Relaxed structures from a DFT study of CHCC adsorbed on Si-terminated C49-TiSi2(021) (axes a < c < b)

They can include metastable forms and reference structures, such as a clean host or a free molecule. Learned potentials proposed many of the starting structures, and made any amorphous part.

A slab (C3HSi60Ti30), relaxed in rev-vdW-DF2 with the first 50 atoms held:
94
Lattice="11.7086 0 0 -1.6479 11.592 0 0 0 22.5" pbc="T T F"
Si 1.822 2.099 6
Si 10.859 4.418 6
Si 8.188 6.736 6
Si 5.517 9.055 6
Si 2.845 11.373 6
Si 8.806 2.053 6.371
Si 6.135 4.371 6.371
Si 3.464 6.689 6.371
Si 0.793 9.008 6.371
Si 9.83 11.326 6.371
Ti 7.108 0.096 7.026
Ti 4.437 2.414 7.026
Ti 1.766 4.732 7.026
Ti -0.906 7.051 7.026
Ti 8.132 9.369 7.026
Ti 11.299 2.226 7.299
Ti 8.627 4.544 7.299
Ti 5.956 6.863 7.299
Ti 3.285 9.181 7.299
Ti 0.614 11.499 7.299
Si 9.6 0.269 7.954
Si 6.929 2.587 7.954
Si 4.258 4.906 7.954
Si 1.586 7.224 7.954
Si -1.085 9.543 7.954
Si 4.876 0.222 8.325
Si 2.205 2.541 8.325
Si -0.466 4.859 8.325
Si 8.571 7.177 8.325
Si 5.9 9.496 8.325
Si 0.732 0.844 9.162
Si 9.77 3.162 9.162
Si 7.098 5.481 9.162
Si 4.427 7.799 9.162
Si 1.756 10.117 9.162
Si 7.717 0.797 9.533
Si 5.045 3.115 9.533
Si 2.374 5.434 9.533
Si -0.297 7.752 9.533
Si 8.74 10.07 9.533
Ti 3.347 1.158 10.188
Ti 0.676 3.477 10.188
Ti 9.713 5.795 10.188
Ti 7.042 8.114 10.188
Ti 4.371 10.432 10.188
Ti 10.209 0.97 10.46
Ti 7.538 3.289 10.46
Ti 4.866 5.607 10.46
Ti 2.195 7.926 10.46
Ti -0.476 10.244 10.46
Si 5.84 1.345 11.137
Si 3.173 3.654 11.136
Si 0.502 5.976 11.135
Si 9.544 8.294 11.132
Si 6.869 10.612 11.137
Si 1.146 1.32 11.501
Si 10.18 3.629 11.514
Si 7.5 5.949 11.489
Si 4.808 8.23 11.479
Si 2.153 10.596 11.502
Si 6.051 4.227 12.331
Si 3.362 6.555 12.33
Si 0.678 8.896 12.313
Si 9.724 11.232 12.337
Si 8.723 1.958 12.378
Si 4.917 11.074 12.741
Si 3.921 1.823 12.807
Si 1.273 4.155 12.81
Si 10.302 6.477 12.817
Si 7.64 8.774 12.791
Ti 11.308 2.174 13.336
Ti 8.571 4.543 13.309
Ti 5.928 6.777 13.314
Ti 3.194 9.119 13.301
Ti 0.551 11.448 13.315
Ti 3.815 4.357 13.62
Ti 1.136 6.7 13.612
Ti 10.151 9.023 13.611
Ti 6.478 1.969 13.667
Ti 7.427 11.329 13.678
Si 5.663 9.212 14.218
Si 4.717 0.082 14.31
Si 2.133 2.453 14.364
Si -0.503 4.801 14.381
Si 8.494 7.087 14.362
Si 6.272 4.428 14.647
Si 3.579 6.787 14.648
Si 0.858 9.117 14.627
Si 9.095 2.483 14.732
Si 9.892 11.457 14.65
C 7.911 1.161 15.228
C 6.458 10.185 15.616
C 6.311 11.522 15.62
H 6.974 9.657 16.424

A slab (C3HSi60Ti30), relaxed in rev-vdW-DF2 with the first 50 atoms held:
94
Lattice="11.7086 0 0 -1.6479 11.592 0 0 0 22.5" pbc="T T F"
Si 1.822 2.099 6
Si 10.859 4.418 6
Si 8.188 6.736 6
Si 5.517 9.055 6
Si 2.845 11.373 6
Si 8.806 2.053 6.371
Si 6.135 4.371 6.371
Si 3.464 6.689 6.371
Si 0.793 9.008 6.371
Si 9.83 11.326 6.371
Ti 7.108 0.096 7.026
Ti 4.437 2.414 7.026
Ti 1.766 4.732 7.026
Ti -0.906 7.051 7.026
Ti 8.132 9.369 7.026
Ti 11.299 2.226 7.299
Ti 8.627 4.544 7.299
Ti 5.956 6.863 7.299
Ti 3.285 9.181 7.299
Ti 0.614 11.499 7.299
Si 9.6 0.269 7.954
Si 6.929 2.587 7.954
Si 4.258 4.906 7.954
Si 1.586 7.224 7.954
Si -1.085 9.543 7.954
Si 4.876 0.222 8.325
Si 2.205 2.541 8.325
Si -0.466 4.859 8.325
Si 8.571 7.177 8.325
Si 5.9 9.496 8.325
Si 0.732 0.844 9.162
Si 9.77 3.162 9.162
Si 7.098 5.481 9.162
Si 4.427 7.799 9.162
Si 1.756 10.117 9.162
Si 7.717 0.797 9.533
Si 5.045 3.115 9.533
Si 2.374 5.434 9.533
Si -0.297 7.752 9.533
Si 8.74 10.07 9.533
Ti 3.347 1.158 10.188
Ti 0.676 3.477 10.188
Ti 9.713 5.795 10.188
Ti 7.042 8.114 10.188
Ti 4.371 10.432 10.188
Ti 10.209 0.97 10.46
Ti 7.538 3.289 10.46
Ti 4.866 5.607 10.46
Ti 2.195 7.926 10.46
Ti -0.476 10.244 10.46
Si 5.844 1.337 11.138
Si 3.181 3.654 11.133
Si 0.513 5.968 11.123
Si 9.537 8.301 11.138
Si 6.865 10.608 11.136
Si 1.131 1.321 11.493
Si 10.159 3.602 11.485
Si 7.508 5.958 11.503
Si 4.849 8.286 11.507
Si 2.161 10.579 11.524
Si 8.71 1.927 12.333
Si 6.038 4.262 12.315
Si 3.387 6.593 12.322
Si 9.744 11.197 12.329
Si 0.69 8.896 12.391
Si 10.274 6.461 12.714
Si 3.942 1.832 12.814
Si 1.284 4.148 12.8
Si 7.624 8.777 12.812
Si 4.958 11.1 12.812
Ti 11.269 2.154 13.332
Ti 8.565 4.49 13.312
Ti 5.913 6.81 13.306
Ti 0.555 11.514 13.309
Ti 3.273 9.114 13.353
Ti 6.477 2.06 13.614
Ti 3.795 4.381 13.613
Ti 1.104 6.657 13.591
Ti 7.503 11.31 13.614
Ti 10.173 8.982 13.682
Si -0.648 4.595 14.271
Si 8.459 7.046 14.32
Si 4.828 0.148 14.39
Si 2.135 2.455 14.359
Si 5.826 9.399 14.361
Si 6.213 4.48 14.629
Si 3.533 6.793 14.641
Si 9.946 11.436 14.641
Si 8.904 2.14 14.651
Si 1.039 9.418 14.729
C -0.004 5.855 15.408
C -0.126 7.108 15.594
C -0.283 8.48 15.659
H -0.788 8.94 16.519
